Relaxed structures: P21/m TaSe3(10-1) on Fm-3m TiC(100)

2 cells of TaSe3(10-1) on 9 of TiC(100), with [010] along [01-3]; the film is strained by +2.4% and −4.2% in the plane and +1.0% along its normal. The learned potential PET-MAD placed the film on the substrate, for up to three pairs of terminations. DFT then relaxed up to 6 Å on each side of the interface, with the rest of the substrate held and the rest of the film rigid, and the same atoms of each slab alone.

The interface (54 C, 48 Se, 16 Ta and 54 Ti atoms), relaxed in r2SCAN+rVV10:
172
Lattice="3.0589 6.1178 0 -12.2356 3.0589 0 0 0 43.2" pbc="T T F"
C -0.001 0 7.443
C -9.178 3.059 7.443
C -6.119 3.059 7.443
C -3.06 3.059 7.443
C -0.001 3.059 7.443
C -9.178 6.118 7.443
C -6.119 6.118 7.443
C -3.06 6.118 7.443
C -0.001 6.118 7.443
Ti -4.59 1.53 7.543
Ti -1.531 1.53 7.543
Ti -10.708 4.589 7.543
Ti -7.649 4.589 7.543
Ti -4.59 4.589 7.543
Ti -1.531 4.589 7.543
Ti 1.528 4.589 7.543
Ti -7.649 7.648 7.543
Ti -4.59 7.648 7.543
Ti -0.001 0.002 9.633
C -4.59 1.529 9.616
C -1.531 1.529 9.616
Ti -9.178 3.061 9.633
Ti -6.119 3.061 9.633
Ti -3.06 3.061 9.633
Ti -0.001 3.061 9.633
C -10.708 4.588 9.616
C -7.649 4.588 9.616
C -4.59 4.588 9.616
C -1.531 4.588 9.616
C 1.528 4.588 9.616
Ti -9.178 6.12 9.633
Ti -6.119 6.12 9.633
Ti -3.06 6.12 9.633
Ti -0.001 6.12 9.633
C -7.649 7.647 9.616
C -4.59 7.647 9.616
Ti -4.589 1.532 11.777
Ti -1.53 1.532 11.777
C -9.177 3.058 11.769
C -6.118 3.058 11.769
C -3.059 3.058 11.769
C 0 3.058 11.769
Ti -10.707 4.591 11.777
Ti -7.648 4.591 11.777
Ti -4.589 4.591 11.777
Ti -1.53 4.591 11.777
Ti 1.528 4.591 11.777
C -9.177 6.117 11.769
C -6.118 6.117 11.769
C -3.059 6.117 11.769
C 0 6.117 11.769
C 3.059 6.117 11.769
Ti -7.648 7.65 11.777
Ti -4.589 7.65 11.777
Ti 0 0.004 13.931
C -4.587 1.533 13.944
C -1.531 1.535 13.944
Ti -9.177 3.062 13.925
Ti -6.115 3.063 13.931
Ti -3.054 3.066 13.936
Ti 0 3.068 13.935
C -10.707 4.593 13.942
C -7.648 4.593 13.94
C -4.587 4.594 13.944
C 1.526 4.592 13.944
Ti -9.177 6.121 13.928
Ti -6.115 6.121 13.93
Ti -3.056 6.119 13.934
Ti -0.001 6.121 13.935
C -7.649 7.652 13.941
C -4.589 7.651 13.942
C -1.529 4.593 13.954
Ti -4.592 1.539 16.073
Ti -1.517 1.54 16.077
C -12.232 3.064 16.104
C -9.175 3.063 16.104
C -6.122 3.068 16.099
C -3.054 3.074 16.116
C 0.004 3.066 16.124
Ti -10.703 4.587 16.069
Ti -7.647 4.594 16.064
Ti -4.588 4.602 16.08
Ti -1.539 4.599 16.108
Ti 1.535 4.593 16.078
C -9.172 6.122 16.102
C -6.12 6.127 16.101
C -3.057 6.127 16.113
C 0.002 6.127 16.12
Ti -7.646 7.652 16.067
Ti -4.592 7.659 16.066
C -1.503 1.538 18.242
C -4.604 1.567 18.25
Ti 0.061 3.036 18.216
Ti -9.173 3.064 18.181
Ti -6.126 3.083 18.173
Ti -3.087 3.055 18.201
Ti -9.161 6.117 18.17
Ti -6.125 6.125 18.178
Ti -3.096 6.182 18.209
Ti 0.041 6.16 18.188
Ti -9.163 9.168 18.202
C -10.684 4.58 18.269
C -7.65 4.6 18.277
C -4.638 4.606 18.259
C -1.492 4.603 18.31
C 1.547 4.59 18.259
C -7.646 7.651 18.281
C -4.595 7.663 18.285
Se -2.148 4.674 20.143
Se -2.865 1.154 20.84
Se 0.721 3.039 21.16
Se 2.555 5.982 21.196
Se -8.978 4.659 21.761
Se -7.493 7.763 21.797
Se -6.904 3.57 22.385
Ta 0.324 5.241 22.428
Ta -1.203 2.08 22.522
Se -3.536 3.477 22.85
Se -5.135 6.463 22.793
Se -2.002 6.537 22.871
Ta -9.05 2.724 23.625
Ta -7.513 5.836 23.624
Se -9.944 7.159 24.038
Se -11.452 4.088 24.057
Se -2.301 0.749 24.439
Se -0.825 3.879 24.377
Ta -4.682 2.186 24.799
Ta -3.243 5.298 24.772
Se -5.652 4.615 25.373
Se -4.047 7.777 25.396
Se -8.723 4.521 25.522
Se -7.175 7.571 25.574
Ta 1.158 2.761 26.012
Ta 2.687 5.819 26.012
Se -3.226 3.286 26.548
Se -1.697 6.345 26.548
Se -0.977 1.945 27.296
Se 0.553 5.004 27.296
Se -11.025 3.871 27.747
Se -9.495 6.93 27.747
Se -7.552 3.758 28.962
Se -6.022 6.817 28.962
Se -5.373 2.628 29.418
Se -3.844 5.687 29.418
Se -3.116 1.272 30.162
Se -1.587 4.331 30.162
Ta -5.975 4.872 30.703
Ta -4.446 7.931 30.703
Se -9.871 3.142 31.092
Se -8.341 6.201 31.092
Se 0.775 2.995 31.16
Se 2.305 6.053 31.16
Ta -1.606 2.36 31.936
Ta -0.077 5.419 31.936
Se -4.052 3.769 32.316
Se -2.522 6.828 32.316
Se -7.17 3.559 32.641
Se -5.641 6.617 32.641
Ta -9.616 4.972 33.014
Ta -8.087 8.03 33.014
Se 0.238 1.275 33.778
Se 1.767 4.334 33.778
Se -2.875 1.126 33.871
Se -1.346 4.185 33.871
Ta -5.257 2.46 34.253
Ta -3.728 5.519 34.253
Se -9.645 3.01 34.797
Se -8.115 6.068 34.797
Se -5.87 4.728 35.542
Se -4.34 7.787 35.542
Se -3.672 3.535 35.984
Se -2.143 6.594 35.984

The strained slab of P21/m TaSe3(10-1) alone (48 Se and 16 Ta atoms), relaxed in r2SCAN+rVV10:
64
Lattice="3.0589 6.1178 0 -12.2356 3.0589 0 0 0 28.8" pbc="T T F"
Se -2.55 1.333 6.775
Se -1.021 4.392 6.775
Se -0.305 0.13 7.237
Se 1.224 3.189 7.237
Se -8.802 4.925 7.961
Se -7.272 7.984 7.961
Ta -0.945 2.402 8.478
Ta 0.585 5.461 8.478
Se -3.322 3.738 8.876
Se -1.793 6.797 8.876
Se -6.437 3.61 8.997
Se -4.907 6.669 8.997
Ta -8.821 2.967 9.757
Ta -7.291 6.026 9.757
Se -11.259 4.374 10.123
Se -9.73 7.433 10.123
Se -2.139 1.087 10.429
Se -0.609 4.146 10.429
Ta -4.585 2.493 10.811
Ta -3.056 5.552 10.811
Se -6.966 1.847 11.608
Se -5.437 4.906 11.608
Se -8.558 4.784 11.681
Se -7.028 7.843 11.681
Ta 1.318 3.054 12.06
Ta 2.847 6.113 12.06
Se -3.066 3.579 12.595
Se -1.537 6.638 12.595
Se -0.817 2.238 13.344
Se 0.712 5.297 13.344
Se -10.865 4.164 13.794
Se -9.335 7.223 13.794
Se -7.392 4.051 15.009
Se -5.862 7.11 15.009
Se -5.213 2.921 15.466
Se -3.684 5.98 15.466
Se -2.956 1.566 16.21
Se -1.427 4.624 16.21
Ta -7.345 2.106 16.75
Ta -5.815 5.165 16.75
Se -9.711 3.435 17.139
Se -8.182 6.494 17.139
Se -0.594 0.229 17.207
Se 0.935 3.288 17.207
Ta -1.446 2.653 17.984
Ta 0.083 5.712 17.984
Se -3.892 4.062 18.363
Se -2.362 7.121 18.363
Se -7.01 3.852 18.688
Se -5.481 6.911 18.688
Ta -9.456 5.265 19.061
Ta -7.927 8.324 19.061
Se 0.398 1.568 19.825
Se 1.927 4.627 19.825
Se -2.715 1.419 19.918
Se -1.186 4.478 19.918
Ta -5.097 2.753 20.3
Ta -3.568 5.812 20.3
Se -9.485 3.303 20.844
Se -7.955 6.362 20.844
Se -7.239 1.962 21.59
Se -5.71 5.021 21.59
Se -3.512 3.828 22.032
Se -1.983 6.887 22.032
